Relaxed surfaces of Mg14AlSn (P-6m2)

Miller indices refer to the conventional cell with roughly a = 6.3 Å, c = 10.4 Å. A slab's termination, or an adsorbate's site, needn't be the most stable one. Unless it was free, the lattice is the bulk crystal's, which may come from another functional.

A (0001) slab (1 Al, 14 Mg and 1 Sn atoms), relaxed in r2SCAN with the first 8 atoms held:
16
Lattice="6.2944 0 0 -3.1472 5.4511 0 0 0 22.0376" pbc="T T F"
Mg 1.566 0.904 9.73
Mg 4.728 0.904 9.73
Al 0 3.634 9.73
Mg 3.147 3.643 9.73
Mg 0 0 12.3
Mg -1.568 2.729 12.259
Mg 1.568 2.729 12.259
Mg 0 5.445 12.259
Mg 0 0 7.106
Mg -1.543 2.743 7.214
Mg 1.543 2.743 7.214
Mg 0 5.415 7.214
Sn 0 3.634 14.811
Mg 1.57 0.907 14.86
Mg 4.724 0.907 14.86
Mg 3.147 3.638 14.86

A (0001) slab (1 Al, 14 Mg and 1 Sn atoms), relaxed in r2SCAN with the first 8 atoms held:
16
Lattice="6.2944 0 0 -3.1472 5.4511 0 0 0 22.086" pbc="T T F"
Mg 0 0 9.73
Mg -1.568 2.729 9.689
Mg 1.568 2.729 9.689
Mg 0 5.445 9.689
Mg 1.57 0.907 12.307
Mg 4.724 0.907 12.307
Sn 0 3.634 12.307
Mg 3.147 3.638 12.307
Mg 1.561 0.901 7.12
Mg 4.734 0.901 7.12
Mg 3.147 3.649 7.12
Al 0 3.634 7.275
Mg 0 0 14.94
Mg -1.56 2.733 14.912
Mg 1.56 2.733 14.912
Mg 0 5.436 14.912

A (10-10) slab (2 Al, 28 Mg and 2 Sn atoms), relaxed in r2SCAN with the first 16 atoms held:
32
Lattice="6.2944 0 0 0 10.2947 0 0 0 23.4198" pbc="T T F"
Mg 1.581 0 9.898
Mg 4.713 0 9.898
Mg 1.577 5.147 9.896
Mg 4.717 5.147 9.896
Mg 0 2.529 10.809
Mg 3.147 2.57 10.803
Mg 3.147 7.724 10.803
Mg 0 7.766 10.809
Al 0 0 12.62
Mg 3.147 0 12.611
Sn 0 5.147 12.62
Mg 3.147 5.147 12.616
Mg 1.568 2.529 13.525
Mg 4.726 2.529 13.525
Mg 1.568 7.766 13.525
Mg 4.726 7.766 13.525
Mg 0 0 7.193
Mg 0 5.147 7.151
Sn 3.147 5.147 7.242
Al 3.147 0 7.456
Mg 1.577 2.557 7.951
Mg 4.717 2.557 7.951
Mg 1.577 7.738 7.951
Mg 4.717 7.738 7.951
Mg 1.551 0 15.376
Mg 4.744 0 15.376
Mg 1.563 5.147 15.429
Mg 4.731 5.147 15.429
Mg 0 2.573 16.249
Mg 3.147 2.571 16.204
Mg 0 7.721 16.249
Mg 3.147 7.723 16.204

A (10-11) slab (3 Al, 42 Mg and 3 Sn atoms), relaxed in r2SCAN with the first 16 atoms held:
48
Lattice="6.2944 0 0 3.1472 11.6489 0 0 0 26.7845" pbc="T T F"
Mg 1.579 5.589 12.011
Mg 4.716 5.589 12.011
Mg 3.147 11.33 11.977
Mg 6.294 11.369 11.991
Mg 1.577 2.422 12.396
Mg 4.717 2.422 12.396
Al 3.147 8.248 12.395
Mg 6.294 8.252 12.387
Mg 3.147 4.276 14.403
Mg 6.294 4.31 14.428
Mg 4.716 10.059 14.378
Mg 7.873 10.059 14.378
Mg 3.147 1.15 14.8
Sn 6.294 1.148 14.803
Mg 4.713 6.97 14.807
Mg 7.875 6.97 14.807
Mg 3.153 2.148 7.084
Mg 6.296 2.328 7.111
Mg 4.726 8.199 7.161
Mg 7.87 8.205 7.167
Mg 1.594 4.937 7.476
Mg 4.709 4.94 7.471
Mg 3.148 10.827 7.507
Al 6.304 10.71 7.791
Mg 1.569 0.971 9.53
Mg 4.734 0.97 9.535
Mg 3.149 6.812 9.538
Mg 6.298 6.82 9.5
Sn 3.159 3.696 9.978
Mg 6.297 3.716 9.966
Mg 4.711 9.491 10.031
Mg 7.882 9.491 10.034
Mg 1.572 3.005 16.828
Mg 4.716 3.007 16.828
Mg 3.147 8.809 16.81
Mg 6.289 8.763 16.791
Mg 3.144 5.699 17.22
Mg 4.714 11.497 17.247
Mg 7.863 11.498 17.247
Al 6.28 5.674 17.256
Mg 4.719 7.486 19.23
Mg 7.855 7.487 19.228
Mg 3.14 1.626 19.296
Mg 6.289 1.74 19.271
Mg 1.55 4.392 19.613
Mg 4.731 4.389 19.609
Sn 6.282 10.071 19.577
Mg 3.139 10.211 19.626

A (20-21) slab (4 Al, 56 Mg and 4 Sn atoms), relaxed in r2SCAN with the first 24 atoms held:
64
Lattice="6.2944 0 0 3.1472 21.2988 0 0 0 25.0623" pbc="T T F"
Mg 3.147 8.094 11.102
Al 6.294 8.092 11.11
Mg 4.713 18.74 11.114
Mg 7.875 18.74 11.114
Mg 1.568 5.415 11.338
Mg 4.726 5.415 11.338
Mg 3.147 16.024 11.331
Mg 6.294 16.063 11.347
Mg 1.57 2.418 12.43
Mg 4.724 2.418 12.43
Mg 3.147 13.069 12.424
Sn 6.294 13.068 12.428
Mg 1.568 10.304 12.633
Mg 4.726 10.304 12.633
Mg 3.147 20.993 12.646
Mg 6.294 20.952 12.642
Mg 1.566 7.393 13.749
Mg 4.728 7.393 13.749
Mg 3.147 18.046 13.737
Al 6.294 18.044 13.745
Mg 3.147 4.716 13.982
Mg 6.294 4.677 13.965
Mg 4.726 15.367 13.973
Mg 7.863 15.367 13.973
Mg 1.539 3.638 7.211
Mg 4.756 3.638 7.211
Mg 6.294 0.874 7.319
Mg 3.147 1.064 7.322
Mg 6.294 19.426 8.409
Mg 3.147 6.013 8.546
Mg 6.294 6.002 8.548
Mg 1.543 8.696 8.59
Mg 4.752 8.696 8.59
Mg 4.714 16.81 8.664
Mg 7.875 16.81 8.664
Al 3.147 19.418 8.667
Mg 4.725 13.804 9.732
Mg 7.864 13.804 9.732
Mg 3.147 3.115 9.842
Sn 6.294 3.058 9.888
Mg 3.147 11.083 9.889
Mg 6.294 11.053 9.932
Mg 1.584 0.351 9.97
Mg 4.711 0.351 9.97
Mg 6.294 1.715 15.095
Mg 4.73 12.379 15.093
Mg 7.858 12.379 15.093
Sn 3.147 1.713 15.181
Mg 3.147 9.648 15.199
Mg 6.294 9.657 15.195
Mg 4.737 20.269 15.306
Mg 7.852 20.269 15.306
Al 3.147 6.689 16.35
Mg 6.294 6.698 16.38
Mg 4.744 17.341 16.373
Mg 7.844 17.341 16.373
Mg 1.599 4.059 16.579
Mg 4.696 4.059 16.579
Mg 6.294 14.664 16.632
Mg 3.147 14.579 16.679
Sn 3.147 11.504 17.678
Mg 6.294 11.629 17.694
Mg 1.588 8.891 17.778
Mg 4.707 8.891 17.778
